Relaxed structures: Pbam Bi2Al4O9(010) on R-3m Bi2GeTe4(0001)

3 cells of Bi2Al4O9(010) on 8 of Bi2GeTe4(0001), with [100] along [10-10]; the film is strained by +1.8% and −2.5% in the plane and +0.5% along its normal. The learned potential PET-MAD placed the film on the substrate, for up to three pairs of terminations. DFT then relaxed up to 6 Å on each side of the interface, with the rest of the substrate held and the rest of the film rigid, and the same atoms of each slab alone.

The interface (60 Al, 62 Bi, 16 Ge, 135 O and 64 Te atoms), relaxed in r2SCAN+rVV10:
337
Lattice="0 7.5043 0 -17.3304 0 0 0 0 64" pbc="T T F"
Te -15.161 1.252 7.198
Te -10.829 1.252 7.198
Te -6.496 1.252 7.198
Te -2.163 1.252 7.198
Te -17.327 5.005 7.198
Te -12.995 5.005 7.198
Te -8.662 5.005 7.198
Te -4.33 5.005 7.198
Bi -17.325 0.002 8.941
Bi -12.992 0.002 8.941
Bi -8.66 0.002 8.941
Bi -4.327 0.002 8.941
Bi -15.158 3.754 8.941
Bi -10.826 3.754 8.941
Bi -6.493 3.754 8.941
Bi -2.161 3.754 8.941
Te -17.328 2.503 11.049
Te -12.996 2.503 11.049
Te -8.663 2.503 11.049
Te -4.331 2.503 11.049
Te -15.162 6.255 11.049
Te -10.829 6.255 11.049
Te -6.497 6.255 11.049
Te -2.164 6.255 11.049
Ge -15.164 1.251 12.686
Ge -10.832 1.251 12.686
Ge -6.499 1.251 12.686
Ge -2.166 1.251 12.686
Ge -12.998 5.003 12.686
Ge -8.665 5.003 12.686
Ge -4.333 5.003 12.686
Ge 0 5.003 12.686
Te -12.998 0 14.333
Te -8.665 0 14.333
Te -4.333 0 14.333
Te 0 0 14.333
Te -15.164 3.752 14.333
Te -10.832 3.752 14.333
Te -6.499 3.752 14.333
Te -2.166 3.752 14.333
Bi -12.998 2.501 16.426
Bi -8.665 2.501 16.426
Bi -4.333 2.501 16.426
Bi 0 2.501 16.426
Bi -15.164 6.254 16.426
Bi -10.832 6.254 16.426
Bi -6.499 6.254 16.426
Bi -2.166 6.254 16.426
Te -15.164 1.251 18.172
Te -10.832 1.251 18.172
Te -6.499 1.251 18.172
Te -2.166 1.251 18.172
Te -12.998 5.003 18.172
Te -8.665 5.003 18.172
Te -4.333 5.003 18.172
Te 0 5.003 18.172
Te -12.998 0 21.293
Te -8.665 0 21.293
Te -4.333 0 21.293
Te 0 0 21.293
Te -15.164 3.752 21.293
Te -10.832 3.752 21.293
Te -6.499 3.752 21.293
Te -2.166 3.752 21.293
Bi -12.998 2.501 23.038
Bi -8.665 2.501 23.038
Bi -4.333 2.501 23.038
Bi 0 2.501 23.038
Bi -15.164 6.254 23.038
Bi -10.832 6.254 23.038
Bi -6.499 6.254 23.038
Bi -2.166 6.254 23.038
Te -15.164 1.251 25.131
Te -10.832 1.251 25.131
Te -6.499 1.251 25.131
Te -2.166 1.251 25.131
Te -12.998 5.003 25.131
Te -8.665 5.003 25.131
Te -4.333 5.003 25.131
Te 0 5.003 25.131
Ge -12.998 0 26.778
Ge -8.665 0 26.778
Ge -4.333 0 26.778
Ge 0 0 26.778
Ge -15.164 3.752 26.778
Ge -10.832 3.752 26.778
Ge -6.499 3.752 26.778
Ge -2.166 3.752 26.778
Te -12.995 2.498 28.436
Te -8.664 2.507 28.448
Te -4.336 2.52 28.441
Te 0 2.512 28.428
Te -15.153 6.265 28.43
Te -10.834 6.259 28.441
Te -6.513 6.277 28.436
Te -2.163 6.281 28.425
Bi -15.179 1.25 30.543
Bi -10.831 1.255 30.549
Bi -17.325 5.032 30.504
Bi -13 4.966 30.521
Bi -8.671 4.999 30.524
Bi -4.329 5.064 30.505
Bi -6.487 1.261 30.569
Bi -2.17 1.253 30.556
Te -2.173 3.821 32.225
Te -13.006 7.471 32.246
Te -17.326 0.002 32.29
Te -4.324 0.029 32.324
Te -15.189 3.77 32.272
Te -10.83 3.756 32.295
Te -6.469 3.809 32.255
Te -8.675 7.497 32.283
Bi -7.47 1.745 35.381
Bi -1.692 1.705 35.394
Bi -13.211 1.796 35.357
O -11.466 0.823 35.633
O -5.703 0.801 35.637
O -17.262 0.771 35.681
O -14.43 0.553 36.418
O -8.663 0.53 36.507
O -2.9 0.507 36.519
Al -16.03 1.104 36.867
Al -10.276 1.107 36.874
Al -4.511 1.097 36.878
O -15.964 2.893 37.141
O -10.191 2.895 37.148
O -4.418 2.885 37.144
O -13.049 2.912 37.18
O -7.277 2.912 37.168
O -1.503 2.908 37.155
Al -3.019 3.747 38.037
Al -14.569 3.757 38.045
Al -11.607 3.786 38.037
Al -8.795 3.756 38.044
Al -5.832 3.78 38.032
Al -0.052 3.778 38.024
O -16.46 0.368 38.398
O -10.739 0.364 38.393
O -4.974 0.357 38.396
O -15.988 4.941 38.421
O -10.209 4.946 38.424
O -4.432 4.939 38.42
O -13.103 4.864 38.491
O -7.326 4.859 38.488
O -1.55 4.85 38.48
Bi -7.202 1.048 39.253
Bi -1.413 1.049 39.255
Bi -12.973 1.053 39.252
Al -16.064 6.456 39.323
Al -10.297 6.462 39.323
Al -4.523 6.455 39.321
O -14.567 2.793 39.594
O -11.644 2.819 39.611
O -8.793 2.791 39.593
O -5.868 2.819 39.609
O -3.014 2.779 39.586
O -0.088 2.818 39.604
O -14.588 6.509 40.33
O -8.812 6.517 40.321
O -3.035 6.518 40.317
O -11.702 6.437 40.41
O -5.925 6.43 40.412
O -0.149 6.441 40.402
Bi -13.174 4.888 40.646
Bi -7.403 4.888 40.642
Bi -1.623 4.892 40.634
Al -15.981 2.583 40.67
Al -10.205 2.583 40.671
Al -4.429 2.581 40.669
O -16.014 0.965 41.315
O -10.236 0.965 41.314
O -4.46 0.964 41.314
O -13.097 1.029 41.419
O -7.319 1.028 41.421
O -1.543 1.029 41.419
O -16.01 3.685 42.02
O -10.233 3.685 42.02
O -4.456 3.685 42.02
Al -14.624 7.439 42.019
Al -11.617 7.437 42.019
Al -8.847 7.439 42.019
Al -5.84 7.437 42.019
Al -3.07 7.439 42.019
Al -0.064 7.437 42.019
O -13.12 6.342 42.57
O -7.344 6.342 42.57
O -1.567 6.342 42.57
O -16.008 6.413 42.737
O -10.232 6.413 42.737
O -4.455 6.413 42.737
Bi -13.12 2.473 43.378
Bi -7.343 2.473 43.378
Bi -1.567 2.473 43.378
Al -16.009 4.784 43.368
Al -10.232 4.784 43.368
Al -4.455 4.784 43.368
O -14.562 0.886 43.692
O -11.679 0.884 43.69
O -8.786 0.886 43.692
O -5.902 0.884 43.69
O -3.009 0.886 43.692
O -0.125 0.884 43.69
O -14.563 4.637 44.417
O -11.677 4.637 44.418
O -8.786 4.637 44.417
O -5.9 4.637 44.418
O -3.009 4.637 44.417
O -0.123 4.637 44.418
Al -16.009 1.032 44.74
Al -10.233 1.032 44.74
Al -4.456 1.032 44.74
Bi -13.12 6.225 44.732
Bi -7.343 6.225 44.732
Bi -1.567 6.225 44.732
O -16.01 2.66 45.372
O -10.233 2.66 45.372
O -4.456 2.66 45.372
O -13.12 2.59 45.54
O -7.343 2.59 45.54
O -1.566 2.59 45.54
Al -14.625 3.686 46.09
Al -11.617 3.687 46.089
Al -8.848 3.686 46.09
Al -5.84 3.687 46.089
Al -3.071 3.686 46.09
Al -0.063 3.687 46.089
O -16.01 7.439 46.088
O -10.233 7.439 46.088
O -4.456 7.439 46.088
O -13.122 4.783 46.639
O -7.345 4.783 46.639
O -1.568 4.783 46.639
O -16.008 4.712 46.805
O -10.231 4.712 46.805
O -4.455 4.712 46.805
Bi -13.12 1.146 47.447
Bi -7.344 1.146 47.447
Bi -1.567 1.146 47.447
Al -16.008 6.34 47.437
Al -10.232 6.34 47.437
Al -4.455 6.34 47.437
O -14.563 2.733 47.761
O -11.679 2.735 47.761
O -8.786 2.733 47.761
O -5.902 2.735 47.761
O -3.009 2.733 47.761
O -0.125 2.735 47.761
O -14.563 6.489 48.486
O -11.677 6.486 48.485
O -8.786 6.489 48.486
O -5.9 6.486 48.485
O -3.009 6.489 48.486
O -0.124 6.486 48.485
Al -16.009 2.588 48.81
Al -10.233 2.588 48.81
Al -4.456 2.588 48.81
Bi -13.121 4.9 48.801
Bi -7.344 4.9 48.801
Bi -1.567 4.9 48.801
O -16.01 0.96 49.443
O -10.233 0.96 49.443
O -4.456 0.96 49.443
O -13.12 1.031 49.609
O -7.343 1.031 49.609
O -1.567 1.031 49.609
O -16.01 3.685 50.159
O -10.233 3.685 50.159
O -4.456 3.685 50.159
Al -14.624 7.439 50.158
Al -11.617 7.437 50.158
Al -8.847 7.439 50.158
Al -5.84 7.437 50.158
Al -3.07 7.439 50.158
Al -0.064 7.437 50.158
O -13.12 6.342 50.709
O -7.344 6.342 50.709
O -1.567 6.342 50.709
O -16.02 6.405 50.861
O -10.243 6.405 50.861
O -4.467 6.405 50.861
Bi -13.178 2.49 51.52
Bi -7.402 2.49 51.52
Bi -1.625 2.49 51.52
Al -15.983 4.789 51.506
Al -10.206 4.789 51.506
Al -4.429 4.789 51.506
O -11.714 0.925 51.765
O -5.937 0.925 51.765
O -0.16 0.925 51.765
O -14.588 0.853 51.852
O -8.811 0.853 51.852
O -3.034 0.853 51.852
O -14.569 4.585 52.582
O -11.65 4.558 52.562
O -8.792 4.585 52.582
O -5.874 4.558 52.562
O -3.016 4.585 52.582
O -0.097 4.558 52.562
Al -16.076 0.915 52.846
Al -10.3 0.915 52.846
Al -4.523 0.915 52.846
Bi -12.975 6.336 52.903
Bi -7.198 6.336 52.903
Bi -1.421 6.336 52.903
O -15.988 2.429 53.744
O -10.211 2.429 53.744
O -4.434 2.429 53.744
O -13.103 2.523 53.67
O -7.326 2.523 53.67
O -1.549 2.523 53.67
O -16.52 7.012 53.769
O -10.743 7.012 53.769
O -4.966 7.012 53.769
Al -14.57 3.614 54.128
Al -11.609 3.59 54.135
Al -8.793 3.614 54.128
Al -5.832 3.59 54.135
Al -3.016 3.614 54.128
Al -0.056 3.59 54.135
O -13.054 4.424 55.039
O -7.277 4.424 55.039
O -1.501 4.424 55.039
O -15.969 4.478 55.014
O -10.193 4.478 55.014
O -4.416 4.478 55.014
Al -16.047 6.264 55.281
Al -10.27 6.264 55.281
Al -4.494 6.264 55.281
O -14.428 6.83 55.635
O -8.651 6.83 55.635
O -2.874 6.83 55.635
O -17.235 6.547 56.522
O -11.459 6.547 56.522
O -5.682 6.547 56.522
Bi -13.233 5.643 56.789
Bi -7.456 5.643 56.789
Bi -1.679 5.643 56.789

The strained slab of Pbam Bi2Al4O9(010) alone (60 Al, 30 Bi and 135 O atoms), relaxed in r2SCAN+rVV10:
225
Lattice="0 7.5043 0 -17.3304 0 0 0 0 34.56" pbc="T T F"
Bi -13.018 1.746 6.575
Bi -7.241 1.746 6.575
Bi -1.465 1.746 6.575
O -14.769 0.805 6.866
O -8.992 0.805 6.866
O -3.216 0.804 6.866
O -11.815 0.548 7.7
O -6.038 0.548 7.699
O -0.262 0.548 7.699
Al -15.977 1.112 8.081
Al -10.2 1.112 8.081
Al -4.424 1.112 8.081
O -16.055 2.9 8.34
O -13.192 2.938 8.337
O -10.278 2.9 8.341
O -7.415 2.938 8.337
O -4.501 2.9 8.34
O -1.638 2.938 8.337
Al -14.639 3.791 9.223
Al -11.675 3.763 9.235
Al -8.862 3.791 9.223
Al -5.898 3.763 9.235
Al -3.085 3.791 9.223
Al -0.121 3.763 9.235
O -15.523 0.372 9.602
O -9.746 0.372 9.602
O -3.97 0.371 9.602
O -16.037 4.951 9.614
O -10.26 4.951 9.614
O -4.483 4.951 9.614
O -13.143 4.863 9.685
O -7.366 4.863 9.685
O -1.589 4.862 9.685
Bi -13.276 1.05 10.45
Bi -7.499 1.05 10.45
Bi -1.722 1.05 10.45
Al -15.951 6.462 10.522
Al -10.175 6.462 10.521
Al -4.398 6.462 10.522
O -14.602 2.824 10.798
O -11.679 2.793 10.782
O -8.825 2.824 10.798
O -5.901 2.793 10.782
O -3.048 2.824 10.798
O -0.125 2.793 10.782
O -11.658 6.517 11.519
O -5.881 6.516 11.519
O -0.105 6.517 11.519
O -14.542 6.44 11.603
O -8.765 6.44 11.603
O -2.988 6.44 11.603
Bi -13.07 4.89 11.839
Bi -7.293 4.89 11.838
Bi -1.516 4.89 11.838
Al -16.042 2.587 11.861
Al -10.265 2.587 11.861
Al -4.488 2.587 11.861
O -16.009 0.969 12.507
O -10.232 0.969 12.507
O -4.455 0.969 12.507
O -13.149 1.032 12.612
O -7.372 1.032 12.612
O -1.596 1.032 12.612
O -16.013 3.69 13.214
O -10.236 3.69 13.214
O -4.459 3.69 13.214
Al -14.627 7.443 13.213
Al -11.62 7.441 13.213
Al -8.85 7.443 13.213
Al -5.844 7.441 13.213
Al -3.074 7.443 13.213
Al -0.067 7.441 13.213
O -13.124 6.346 13.764
O -7.347 6.346 13.764
O -1.57 6.346 13.764
O -16.012 6.417 13.931
O -10.235 6.417 13.931
O -4.458 6.417 13.931
Bi -13.123 2.477 14.571
Bi -7.346 2.477 14.571
Bi -1.57 2.477 14.571
Al -16.012 4.788 14.561
Al -10.235 4.788 14.561
Al -4.458 4.788 14.561
O -14.566 0.89 14.885
O -11.682 0.889 14.883
O -8.789 0.89 14.885
O -5.905 0.889 14.883
O -3.012 0.89 14.885
O -0.128 0.889 14.883
O -14.566 4.641 15.61
O -11.68 4.641 15.612
O -8.789 4.641 15.61
O -5.903 4.641 15.612
O -3.013 4.641 15.61
O -0.127 4.641 15.612
Al -16.013 1.036 15.933
Al -10.236 1.036 15.933
Al -4.459 1.036 15.933
Bi -13.123 6.229 15.926
Bi -7.347 6.229 15.926
Bi -1.57 6.229 15.926
O -16.013 2.664 16.566
O -10.236 2.664 16.566
O -4.459 2.664 16.566
O -13.123 2.594 16.733
O -7.346 2.594 16.733
O -1.57 2.594 16.733
Al -14.628 3.69 17.283
Al -11.62 3.691 17.283
Al -8.851 3.69 17.283
Al -5.843 3.691 17.283
Al -3.074 3.69 17.283
Al -0.066 3.691 17.283
O -16.013 7.443 17.282
O -10.236 7.443 17.282
O -4.459 7.443 17.282
O -13.125 4.787 17.832
O -7.348 4.787 17.832
O -1.571 4.787 17.832
O -16.011 4.716 17.999
O -10.235 4.716 17.999
O -4.458 4.716 17.999
Bi -13.124 1.151 18.64
Bi -7.347 1.151 18.64
Bi -1.57 1.151 18.64
Al -16.012 6.345 18.63
Al -10.235 6.345 18.63
Al -4.458 6.345 18.63
O -14.566 2.737 18.955
O -11.682 2.739 18.954
O -8.789 2.737 18.955
O -5.905 2.739 18.954
O -3.013 2.737 18.955
O -0.128 2.739 18.954
O -14.566 6.493 19.679
O -11.68 6.49 19.679
O -8.789 6.493 19.679
O -5.904 6.49 19.679
O -3.012 6.493 19.679
O -0.127 6.49 19.679
Al -16.013 2.592 20.004
Al -10.236 2.592 20.004
Al -4.459 2.592 20.004
Bi -13.124 4.904 19.995
Bi -7.348 4.904 19.995
Bi -1.571 4.904 19.995
O -16.013 0.965 20.637
O -10.236 0.965 20.637
O -4.46 0.965 20.637
O -13.123 1.035 20.803
O -7.347 1.035 20.803
O -1.57 1.035 20.803
O -16.013 3.69 21.353
O -10.236 3.69 21.353
O -4.459 3.69 21.353
Al -14.627 7.443 21.352
Al -11.62 7.441 21.351
Al -8.85 7.443 21.352
Al -5.844 7.441 21.351
Al -3.074 7.443 21.352
Al -0.067 7.441 21.351
O -13.124 6.346 21.903
O -7.347 6.346 21.903
O -1.57 6.346 21.903
O -16.023 6.409 22.054
O -10.247 6.409 22.054
O -4.47 6.409 22.054
Bi -13.182 2.495 22.713
Bi -7.405 2.495 22.713
Bi -1.628 2.495 22.713
Al -15.986 4.794 22.699
Al -10.209 4.794 22.699
Al -4.432 4.794 22.699
O -14.591 0.857 23.046
O -11.717 0.929 22.959
O -8.814 0.857 23.046
O -5.94 0.929 22.959
O -3.037 0.857 23.046
O -0.163 0.929 22.959
O -14.572 4.589 23.775
O -11.654 4.562 23.755
O -8.796 4.589 23.775
O -5.877 4.562 23.755
O -3.019 4.589 23.775
O -0.1 4.562 23.755
Al -16.079 0.92 24.039
Al -10.303 0.92 24.039
Al -4.526 0.92 24.039
Bi -12.978 6.34 24.096
Bi -7.201 6.34 24.096
Bi -1.425 6.34 24.096
O -15.991 2.433 24.938
O -10.214 2.433 24.938
O -4.438 2.433 24.938
O -13.106 2.527 24.864
O -7.329 2.527 24.864
O -1.552 2.527 24.864
O -16.523 7.016 24.963
O -10.746 7.016 24.963
O -4.969 7.016 24.963
Al -14.573 3.618 25.321
Al -11.612 3.594 25.329
Al -8.796 3.618 25.321
Al -5.836 3.594 25.329
Al -3.019 3.618 25.321
Al -0.059 3.594 25.329
O -13.057 4.428 26.232
O -7.28 4.428 26.232
O -1.504 4.428 26.232
O -15.973 4.482 26.208
O -10.196 4.482 26.208
O -4.419 4.482 26.208
Al -16.05 6.269 26.474
Al -10.274 6.269 26.474
Al -4.497 6.269 26.474
O -14.431 6.834 26.828
O -8.654 6.834 26.828
O -2.878 6.834 26.828
O -17.239 6.551 27.715
O -11.462 6.551 27.715
O -5.685 6.551 27.715
Bi -13.236 5.647 27.983
Bi -7.46 5.647 27.983
Bi -1.683 5.647 27.983
